Relaxed crystal structures

Y8MnSc23O48 (P1), relaxed in r2SCAN:
{"group": "P1", "cell": {"a": 10.03, "b": 10.021, "c": 10.013, "alpha": 90.22, "beta": 89.68, "gamma": 89.92}, "sites": [["Y", "1a", 0, 0, 0], ["Y", "1a", 0.4974, 0.0032, 0.0023], ["Y", "1a", 0.0013, 0.5001, -0.0005], ["Y", "1a", 0.0011, -0.001, 0.5011], ["Y", "1a", 0.504, 0.4963, 0.494], ["Y", "1a", 0.0016, 0.4995, 0.4991], ["Y", "1a", 0.4995, -0.0009, 0.5007], ["Y", "1a", 0.4982, 0.4975, 0.0012], ["Mn", "1a", 0.5155, 0.2439, 0.2261], ["Sc", "1a", 0.0006, 0.2493, 0.2806], ["Sc", "1a", 0.001, 0.2505, 0.7798], ["Sc", "1a", 0.4996, 0.2499, 0.7187], ["Sc", "1a", 0.2801, -0.0002, 0.7504], ["Sc", "1a", 0.2208, 0.4992, 0.7479], ["Sc", "1a", 0.2217, 0.0017, 0.2491], ["Sc", "1a", 0.2804, 0.4998, 0.2453], ["Sc", "1a", 0.2505, 0.7199, -0.0005], ["Sc", "1a", 0.2511, 0.7787, 0.4995], ["Sc", "1a", 0.252, 0.2786, 0.4958], ["Sc", "1a", 0.2499, 0.2222, 0.0012], ["Sc", "1a", 0.0003, 0.7493, 0.7198], ["Sc", "1a", 0.5001, 0.7492, 0.7807], ["Sc", "1a", 0.5005, 0.7499, 0.2799], ["Sc", "1a", 0.0004, 0.751, 0.2199], ["Sc", "1a", 0.7815, 0.4999, 0.2495], ["Sc", "1a", 0.7199, -0.0015, 0.2532], ["Sc", "1a", 0.7189, 0.5001, 0.7499], ["Sc", "1a", 0.7793, -0.0005, 0.7514], ["Sc", "1a", 0.7521, 0.2189, 0.5017], ["Sc", "1a", 0.7495, 0.2836, 0.0003], ["Sc", "1a", 0.749, 0.7805, 0.0001], ["Sc", "1a", 0.7508, 0.7189, 0.5006], ["O", "1a", 0.1451, 0.3672, 0.892], ["O", "1a", 0.351, 0.1312, 0.6016], ["O", "1a", 0.3366, 0.3794, 0.091], ["O", "1a", 0.1483, 0.1311, 0.3976], ["O", "1a", 0.8467, 0.1304, 0.9027], ["O", "1a", 0.6491, 0.3672, 0.6024], ["O", "1a", 0.6394, 0.1406, 0.1127], ["O", "1a", 0.8529, 0.3678, 0.3981], ["O", "1a", 0.6016, 0.351, 0.8679], ["O", "1a", 0.897, 0.1471, 0.6338], ["O", "1a", 0.3967, 0.1488, 0.8677], ["O", "1a", 0.103, 0.3488, 0.6283], ["O", "1a", 0.602, 0.6458, 0.6304], ["O", "1a", 0.8971, 0.8513, 0.8685], ["O", "1a", 0.3981, 0.8508, 0.632], ["O", "1a", 0.1029, 0.6484, 0.8678], ["O", "1a", 0.6308, 0.8986, 0.8535], ["O", "1a", 0.8687, 0.6012, 0.6486], ["O", "1a", 0.6311, 0.1015, 0.6491], ["O", "1a", 0.8669, 0.3975, 0.8529], ["O", "1a", 0.3688, 0.397, 0.641], ["O", "1a", 0.1298, 0.1016, 0.8504], ["O", "1a", 0.3686, 0.6013, 0.8501], ["O", "1a", 0.1323, 0.8965, 0.6485], ["O", "1a", 0.6499, 0.8684, 0.3989], ["O", "1a", 0.8511, 0.6318, 0.1017], ["O", "1a", 0.852, 0.8675, 0.6028], ["O", "1a", 0.6472, 0.6319, 0.8979], ["O", "1a", 0.3539, 0.6288, 0.3975], ["O", "1a", 0.1488, 0.8694, 0.102], ["O", "1a", 0.1489, 0.6306, 0.6017], ["O", "1a", 0.3521, 0.8692, 0.8988], ["O", "1a", 0.1033, 0.8505, 0.3687], ["O", "1a", 0.3989, 0.6516, 0.1308], ["O", "1a", 0.899, 0.6477, 0.3682], ["O", "1a", 0.6026, 0.856, 0.1328], ["O", "1a", 0.1014, 0.1483, 0.1316], ["O", "1a", 0.4091, 0.3432, 0.3536], ["O", "1a", 0.898, 0.352, 0.1319], ["O", "1a", 0.6047, 0.147, 0.3711], ["O", "1a", 0.136, 0.3963, 0.3512], ["O", "1a", 0.3681, 0.1086, 0.1511], ["O", "1a", 0.1312, 0.6039, 0.1485], ["O", "1a", 0.369, 0.897, 0.3514], ["O", "1a", 0.8678, 0.8983, 0.1488], ["O", "1a", 0.634, 0.6042, 0.3504], ["O", "1a", 0.8696, 0.1014, 0.3526], ["O", "1a", 0.63, 0.3983, 0.151]]}

Y8Sc23TcO48 (P2), relaxed in r2SCAN:
{"group": "P2", "cell": {"a": 10.025, "b": 10.006, "c": 10.049, "beta": 90.13}, "sites": [["Y", "2e", 0.2498, 0, 0.0003], ["Y", "2e", 0.2497, 0.5014, 0.9997], ["Y", "2e", 0.2525, 0.4997, 0.5009], ["Y", "2e", 0.2528, 0.0047, 0.5022], ["Sc", "1a", 0, 0.2813, 0], ["Sc", "1a", 0, 0.7809, 0], ["Sc", "1b", 0, 0.2204, 0.5], ["Sc", "1b", 0, 0.7202, 0.5], ["Sc", "1c", 0.5, 0.2208, 0], ["Sc", "1c", 0.5, 0.7211, 0], ["Sc", "1d", 0.5, 0.7822, 0.5], ["Sc", "2e", 0.0296, 0.0003, 0.7491], ["Sc", "2e", 0.031, 0.5008, 0.2506], ["Sc", "2e", 0.2487, 0.249, 0.7824], ["Sc", "2e", 0.25, 0.2508, 0.2805], ["Sc", "2e", 0.2504, 0.7513, 0.2209], ["Sc", "2e", 0.2498, 0.7514, 0.7191], ["Sc", "2e", 0.4695, 0.003, 0.2497], ["Sc", "2e", 0.4697, 0.5016, 0.7502], ["Tc", "1d", 0.5, 0.2879, 0.5], ["O", "2e", 0.1009, 0.1318, 0.8981], ["O", "2e", 0.1016, 0.6327, 0.1029], ["O", "2e", 0.103, 0.3688, 0.3982], ["O", "2e", 0.1032, 0.8695, 0.6013], ["O", "2e", 0.118, 0.3986, 0.8517], ["O", "2e", 0.1185, 0.6022, 0.6479], ["O", "2e", 0.1187, 0.8983, 0.1486], ["O", "2e", 0.1196, 0.1025, 0.3524], ["O", "2e", 0.1453, 0.1486, 0.6332], ["O", "2e", 0.1472, 0.8519, 0.8679], ["O", "2e", 0.1478, 0.353, 0.1317], ["O", "2e", 0.1488, 0.6484, 0.369], ["O", "2e", 0.3509, 0.3427, 0.6316], ["O", "2e", 0.3518, 0.1499, 0.1308], ["O", "2e", 0.3522, 0.6499, 0.8684], ["O", "2e", 0.352, 0.8552, 0.3691], ["O", "2e", 0.3816, 0.1022, 0.8529], ["O", "2e", 0.3819, 0.6028, 0.1485], ["O", "2e", 0.3831, 0.4012, 0.3511], ["O", "2e", 0.3825, 0.8992, 0.6488], ["O", "2e", 0.3984, 0.1388, 0.3949], ["O", "2e", 0.3981, 0.3695, 0.8972], ["O", "2e", 0.3983, 0.633, 0.6031], ["O", "2e", 0.3987, 0.8691, 0.1031]]}

Y8Sc23TcO48 (P2), relaxed in PBE0:
{"group": "P2", "cell": {"a": 10.011, "b": 9.992, "c": 10.033, "beta": 90.13}, "sites": [["Y", "2e", 0.2498, 0, 0.0004], ["Y", "2e", 0.2497, 0.5012, 0.9998], ["Y", "2e", 0.2524, 0.0042, 0.5018], ["Y", "2e", 0.2522, 0.4996, 0.5009], ["Sc", "1a", 0, 0.2814, 0], ["Sc", "1a", 0, 0.781, 0], ["Sc", "1b", 0, 0.22, 0.5], ["Sc", "1b", 0, 0.7199, 0.5], ["Sc", "1c", 0.5, 0.2204, 0], ["Sc", "1c", 0.5, 0.7207, 0], ["Sc", "1d", 0.5, 0.7821, 0.5], ["Sc", "2e", 0.0299, 0.0002, 0.7492], ["Sc", "2e", 0.0311, 0.5006, 0.2505], ["Sc", "2e", 0.2489, 0.2489, 0.7823], ["Sc", "2e", 0.2503, 0.2508, 0.281], ["Sc", "2e", 0.2503, 0.751, 0.2206], ["Sc", "2e", 0.2498, 0.7513, 0.719], ["Sc", "2e", 0.4694, 0.0028, 0.2498], ["Sc", "2e", 0.4694, 0.5014, 0.7503], ["Tc", "1d", 0.5, 0.2872, 0.5], ["O", "2e", 0.1014, 0.1319, 0.8981], ["O", "2e", 0.102, 0.6327, 0.1028], ["O", "2e", 0.1033, 0.3685, 0.3982], ["O", "2e", 0.1034, 0.869, 0.6014], ["O", "2e", 0.1178, 0.3984, 0.8521], ["O", "2e", 0.1183, 0.6021, 0.6476], ["O", "2e", 0.1192, 0.1025, 0.3526], ["O", "2e", 0.1185, 0.8983, 0.1482], ["O", "2e", 0.1455, 0.148, 0.6333], ["O", "2e", 0.1473, 0.8523, 0.8678], ["O", "2e", 0.1479, 0.3532, 0.1321], ["O", "2e", 0.1488, 0.6479, 0.3688], ["O", "2e", 0.3508, 0.344, 0.6321], ["O", "2e", 0.3519, 0.1493, 0.1312], ["O", "2e", 0.3521, 0.6493, 0.8682], ["O", "2e", 0.352, 0.8552, 0.3688], ["O", "2e", 0.3818, 0.102, 0.8532], ["O", "2e", 0.3821, 0.6025, 0.1482], ["O", "2e", 0.3827, 0.8992, 0.6482], ["O", "2e", 0.3839, 0.4014, 0.3523], ["O", "2e", 0.3974, 0.1384, 0.395], ["O", "2e", 0.3977, 0.3691, 0.8975], ["O", "2e", 0.3979, 0.633, 0.603], ["O", "2e", 0.3983, 0.8688, 0.103]]}

Y8Sc23TiO48 (P2), relaxed in r2SCAN:
{"group": "P2", "cell": {"a": 10.023, "b": 10.018, "c": 10.026, "beta": 90.02}, "sites": [["Y", "2e", 0.25, 0, 0.0006], ["Y", "2e", 0.25, 0.5005, 0.9999], ["Y", "2e", 0.2516, 0.0012, 0.5], ["Y", "2e", 0.2517, 0.4981, 0.499], ["Sc", "1a", 0, 0.22, 0], ["Sc", "1a", 0, 0.72, 0], ["Sc", "1b", 0, 0.2807, 0.5], ["Sc", "1b", 0, 0.7807, 0.5], ["Sc", "1c", 0.5, 0.2803, 0], ["Sc", "1c", 0.5, 0.7801, 0], ["Sc", "1d", 0.5, 0.7192, 0.5], ["Sc", "2e", 0.0301, 0.5003, 0.2505], ["Sc", "2e", 0.0307, 0.0004, 0.7496], ["Sc", "2e", 0.2505, 0.2511, 0.2198], ["Sc", "2e", 0.25, 0.7502, 0.2806], ["Sc", "2e", 0.2501, 0.7499, 0.7799], ["Sc", "2e", 0.2506, 0.2498, 0.7192], ["Sc", "2e", 0.4694, 0.4988, 0.7495], ["Sc", "2e", 0.4714, 0, 0.2508], ["Ti", "1d", 0.5, 0.2178, 0.5], ["O", "2e", 0.1021, 0.1321, 0.6018], ["O", "2e", 0.1019, 0.3684, 0.1023], ["O", "2e", 0.1025, 0.6315, 0.3984], ["O", "2e", 0.1017, 0.8685, 0.8976], ["O", "2e", 0.1183, 0.6025, 0.8515], ["O", "2e", 0.1184, 0.8984, 0.352], ["O", "2e", 0.1191, 0.1026, 0.1496], ["O", "2e", 0.1189, 0.3984, 0.6478], ["O", "2e", 0.1471, 0.3513, 0.3677], ["O", "2e", 0.1475, 0.1484, 0.8686], ["O", "2e", 0.1476, 0.6486, 0.1319], ["O", "2e", 0.1486, 0.8525, 0.6313], ["O", "2e", 0.3523, 0.3515, 0.8684], ["O", "2e", 0.352, 0.6471, 0.6313], ["O", "2e", 0.3523, 0.8513, 0.1317], ["O", "2e", 0.3573, 0.1558, 0.3729], ["O", "2e", 0.3807, 0.1013, 0.6502], ["O", "2e", 0.3817, 0.3981, 0.1481], ["O", "2e", 0.3822, 0.6024, 0.3513], ["O", "2e", 0.3817, 0.8977, 0.8519], ["O", "2e", 0.3988, 0.1318, 0.1039], ["O", "2e", 0.3985, 0.6315, 0.8972], ["O", "2e", 0.3985, 0.8687, 0.3976], ["O", "2e", 0.4001, 0.3643, 0.6016]]}

Y7Sc24MoO48 (R-3), relaxed in r2SCAN:
{"group": "R-3", "cell": {"a": 14.143, "c": 17.361}, "sites": [["Y", "3a", 0, 0, 0], ["Y", "9d", 0.5, 0, 0.5], ["Y", "9e", 0.5, 0, 0], ["Sc", "18f", 0.0105, 0.2407, 0.99], ["Sc", "18f", 0.0112, 0.2371, 0.4897], ["Sc", "18f", 0.0721, 0.8974, 0.6765], ["Sc", "18f", 0.0733, 0.8957, 0.1762], ["Mo", "3b", 0, 0, 0.5], ["O", "18f", 0.0029, 0.5253, 0.6276], ["O", "18f", 0.0053, 0.7287, 0.1268], ["O", "18f", 0.0054, 0.7314, 0.6266], ["O", "18f", 0.0064, 0.526, 0.1279], ["O", "18f", 0.0632, 0.9072, 0.8053], ["O", "18f", 0.0636, 0.9063, 0.3038], ["O", "18f", 0.0699, 0.1537, 0.5582], ["O", "18f", 0.0728, 0.162, 0.059]]}

Y8Sc23CrO48 (P2), relaxed in r2SCAN:
{"group": "P2", "cell": {"a": 10.017, "b": 10.001, "c": 10.027, "beta": 90.22}, "sites": [["Y", "2e", 0.2496, 0, 0.001], ["Y", "2e", 0.2497, 0.5008, 0.9997], ["Y", "2e", 0.2511, 0.4981, 0.5029], ["Y", "2e", 0.2538, 0.005, 0.503], ["Sc", "1a", 0, 0.2806, 0], ["Sc", "1a", 0, 0.7807, 0], ["Sc", "1b", 0, 0.22, 0.5], ["Sc", "1b", 0, 0.7205, 0.5], ["Sc", "1c", 0.5, 0.2197, 0], ["Sc", "1c", 0.5, 0.7207, 0], ["Sc", "1d", 0.5, 0.7809, 0.5], ["Sc", "2e", 0.0293, 0.0002, 0.7493], ["Sc", "2e", 0.0314, 0.5004, 0.2503], ["Sc", "2e", 0.2502, 0.2495, 0.7809], ["Sc", "2e", 0.2498, 0.751, 0.7196], ["Sc", "2e", 0.2505, 0.7505, 0.2215], ["Sc", "2e", 0.2523, 0.2511, 0.2828], ["Sc", "2e", 0.4698, 0.003, 0.2509], ["Sc", "2e", 0.4697, 0.4992, 0.7492], ["Cr", "1d", 0.5, 0.2846, 0.5], ["O", "2e", 0.101, 0.1314, 0.8983], ["O", "2e", 0.1017, 0.6321, 0.1027], ["O", "2e", 0.103, 0.3682, 0.3983], ["O", "2e", 0.1033, 0.8697, 0.6014], ["O", "2e", 0.118, 0.3979, 0.8513], ["O", "2e", 0.118, 0.6024, 0.6491], ["O", "2e", 0.1187, 0.8976, 0.149], ["O", "2e", 0.1214, 0.1026, 0.3518], ["O", "2e", 0.1447, 0.1486, 0.6332], ["O", "2e", 0.1474, 0.8518, 0.8683], ["O", "2e", 0.1489, 0.3522, 0.1326], ["O", "2e", 0.149, 0.6479, 0.3696], ["O", "2e", 0.3525, 0.649, 0.8688], ["O", "2e", 0.3521, 0.8556, 0.3695], ["O", "2e", 0.3526, 0.1493, 0.133], ["O", "2e", 0.3536, 0.3431, 0.6303], ["O", "2e", 0.3815, 0.1017, 0.853], ["O", "2e", 0.3812, 0.6006, 0.1506], ["O", "2e", 0.3827, 0.898, 0.6493], ["O", "2e", 0.3876, 0.3981, 0.3598], ["O", "2e", 0.3982, 0.3686, 0.8975], ["O", "2e", 0.3983, 0.6319, 0.603], ["O", "2e", 0.3989, 0.8683, 0.1035], ["O", "2e", 0.4028, 0.1395, 0.4005]]}

Y8Sc23VO48 (P2), relaxed in r2SCAN:
{"group": "P2", "cell": {"a": 10.016, "b": 10.015, "c": 10.023, "beta": 90.02}, "sites": [["Y", "2e", 0.2499, 0, 0.0004], ["Y", "2e", 0.2498, 0.5004, 0.9995], ["Y", "2e", 0.2518, 0.0025, 0.5015], ["Y", "2e", 0.2523, 0.4985, 0.5003], ["Sc", "1a", 0, 0.2803, 0], ["Sc", "1a", 0, 0.7804, 0], ["Sc", "1b", 0, 0.2199, 0.5], ["Sc", "1b", 0, 0.7195, 0.5], ["Sc", "1c", 0.5, 0.2198, 0], ["Sc", "1c", 0.5, 0.72, 0], ["Sc", "1d", 0.5, 0.781, 0.5], ["Sc", "2e", 0.0299, 0.0001, 0.7496], ["Sc", "2e", 0.0307, 0.5, 0.2506], ["Sc", "2e", 0.2501, 0.7503, 0.2204], ["Sc", "2e", 0.25, 0.75, 0.7195], ["Sc", "2e", 0.2511, 0.2499, 0.7797], ["Sc", "2e", 0.251, 0.2509, 0.2812], ["Sc", "2e", 0.4698, 0.0015, 0.2505], ["Sc", "2e", 0.471, 0.4993, 0.7491], ["V", "1d", 0.5, 0.2795, 0.5], ["O", "2e", 0.1015, 0.6319, 0.1025], ["O", "2e", 0.1018, 0.1319, 0.8977], ["O", "2e", 0.1023, 0.3682, 0.3982], ["O", "2e", 0.1024, 0.869, 0.6017], ["O", "2e", 0.1185, 0.6019, 0.648], ["O", "2e", 0.1184, 0.8978, 0.1486], ["O", "2e", 0.119, 0.3977, 0.8504], ["O", "2e", 0.1197, 0.1021, 0.352], ["O", "2e", 0.1469, 0.1492, 0.6323], ["O", "2e", 0.1479, 0.3518, 0.1318], ["O", "2e", 0.1477, 0.8518, 0.8682], ["O", "2e", 0.1487, 0.6478, 0.3688], ["O", "2e", 0.3523, 0.6488, 0.8684], ["O", "2e", 0.3521, 0.854, 0.3688], ["O", "2e", 0.3526, 0.1485, 0.1325], ["O", "2e", 0.3578, 0.3462, 0.6279], ["O", "2e", 0.3814, 0.602, 0.1489], ["O", "2e", 0.3816, 0.1022, 0.8521], ["O", "2e", 0.3823, 0.3976, 0.3521], ["O", "2e", 0.3821, 0.8978, 0.6489], ["O", "2e", 0.3985, 0.3684, 0.8969], ["O", "2e", 0.3988, 0.6317, 0.6026], ["O", "2e", 0.3988, 0.8686, 0.1029], ["O", "2e", 0.402, 0.1365, 0.4004]]}

Y8Sc23RuO48 (P2), relaxed in r2SCAN:
{"group": "P2", "cell": {"a": 10.016, "b": 10.003, "c": 10.054, "beta": 90.18}, "sites": [["Y", "2e", 0.2493, 0, 0], ["Y", "2e", 0.2497, 0.4985, 0.0005], ["Y", "2e", 0.2527, 0.5031, 0.5025], ["Y", "2e", 0.2531, 0.9973, 0.5012], ["Sc", "1a", 0, 0.2795, 0], ["Sc", "1a", 0, 0.7798, 0], ["Sc", "1b", 0, 0.2184, 0.5], ["Sc", "1b", 0, 0.7191, 0.5], ["Sc", "1c", 0.5, 0.2193, 0], ["Sc", "1c", 0.5, 0.719, 0], ["Sc", "1d", 0.5, 0.2804, 0.5], ["Sc", "2e", 0.0296, 0.4988, 0.7492], ["Sc", "2e", 0.031, 0.9993, 0.2509], ["Sc", "2e", 0.249, 0.7481, 0.7823], ["Sc", "2e", 0.2503, 0.2495, 0.2212], ["Sc", "2e", 0.2497, 0.2496, 0.7191], ["Sc", "2e", 0.2507, 0.7495, 0.2809], ["Sc", "2e", 0.469, 0.9992, 0.7507], ["Sc", "2e", 0.4701, 0.5012, 0.2495], ["Ru", "1d", 0.5, 0.7845, 0.5], ["O", "2e", 0.1013, 0.1312, 0.1033], ["O", "2e", 0.1008, 0.6303, 0.8981], ["O", "2e", 0.103, 0.368, 0.6014], ["O", "2e", 0.1032, 0.8671, 0.3982], ["O", "2e", 0.1178, 0.8971, 0.8519], ["O", "2e", 0.1185, 0.1006, 0.6478], ["O", "2e", 0.1188, 0.3968, 0.1487], ["O", "2e", 0.1202, 0.6011, 0.3522], ["O", "2e", 0.1455, 0.6475, 0.6331], ["O", "2e", 0.1473, 0.3504, 0.8679], ["O", "2e", 0.1482, 0.8513, 0.1322], ["O", "2e", 0.149, 0.1468, 0.3692], ["O", "2e", 0.3514, 0.8445, 0.6339], ["O", "2e", 0.3521, 0.1481, 0.8686], ["O", "2e", 0.3521, 0.3541, 0.3691], ["O", "2e", 0.352, 0.6479, 0.1315], ["O", "2e", 0.3814, 0.6006, 0.853], ["O", "2e", 0.3815, 0.1007, 0.1491], ["O", "2e", 0.3823, 0.3974, 0.6489], ["O", "2e", 0.3846, 0.8989, 0.353], ["O", "2e", 0.3977, 0.8678, 0.8986], ["O", "2e", 0.3987, 0.1313, 0.6033], ["O", "2e", 0.3989, 0.3673, 0.1031], ["O", "2e", 0.4001, 0.6371, 0.396]]}
